Relaxed point defects in Mg2C3 (C2/m)

Each is one defect in a periodic cell, named by the atoms that it adds and removes. Nearby atoms may have rearranged, and its site needn't be the most stable one. Unless it was free, the lattice is the bulk crystal's, which may come from another functional.

One interstitial C atom (C46Mg30, net moment 2 μB), relaxed in r2SCAN with the lattice free:
76
Lattice="3.5873 -7.0179 -4.9962 0.0157 14.0178 -0.014 1.1109 14.0313 14.8962" pbc="T T T"
Mg 1.836 0.006 -1.619
Mg 1.833 4.661 -1.473
Mg 1.838 9.37 -1.478
C 1.779 2.298 -1.219
C 1.789 11.734 -1.229
C 1.681 7.016 -1.102
C 2.344 2.28 -0.014
C 0.01 4.632 0.019
C 2.369 7.016 0.018
C 0.015 9.406 0.014
C 2.355 11.752 -0.023
C 0.365 14.028 0.562
C 3.097 7.017 1.131
C 2.922 2.281 1.183
C 0.632 4.647 1.189
C 0.637 9.392 1.185
C 2.933 11.752 1.174
Mg 0.562 7.02 1.445
Mg 2.927 4.64 1.482
Mg 2.932 9.395 1.477
Mg 2.937 0.008 1.632
Mg 0.539 2.334 1.637
Mg 0.549 11.706 1.627
C 0.703 14.029 1.817
Mg 2.958 7.019 3.344
Mg 0.615 4.703 3.444
Mg 0.621 9.34 3.439
Mg 3.001 2.336 3.479
Mg 3.011 11.703 3.47
C 2.919 4.652 3.721
C 0.579 7.022 3.661
C 2.924 9.387 3.716
C 0.526 11.624 3.894
Mg 0.727 14.031 3.86
C 3.037 14.028 3.873
C 0.531 16.438 3.889
C 3.537 4.627 4.896
C 1.105 7.023 4.867
C 3.542 9.413 4.892
C 1.182 11.638 5.042
C 1.187 16.425 5.037
C 3.618 14.029 5.067
C 4.193 4.613 6.045
C 4.198 9.427 6.04
C 1.687 7.023 6.061
Mg 3.997 7.02 6.074
C 1.8 11.664 6.217
C 1.805 16.4 6.213
C 4.145 14.029 6.272
Mg 1.713 9.349 6.464
Mg 4.103 11.711 6.494
Mg 4.108 16.348 6.49
Mg 1.723 18.716 6.454
Mg 1.766 14.032 6.59
C 4.021 7.022 8.117
Mg 4.175 9.346 8.306
Mg 4.185 18.717 8.297
Mg 1.787 21.043 8.302
Mg 1.791 11.657 8.457
Mg 4.161 14.032 8.489
Mg 1.797 16.412 8.452
C 4.086 11.659 8.749
C 4.092 16.405 8.744
C 1.791 9.299 8.76
C 1.627 14.035 8.803
C 1.802 18.77 8.751
C 4.36 7.023 9.372
C 2.355 14.035 9.915
C 2.379 18.771 9.948
C 2.369 9.299 9.957
C 3.043 14.035 11.035
C 2.934 9.317 11.162
C 2.945 18.754 11.153
Mg 2.886 11.681 11.411
Mg 2.891 16.391 11.407
Mg 2.888 21.045 11.553
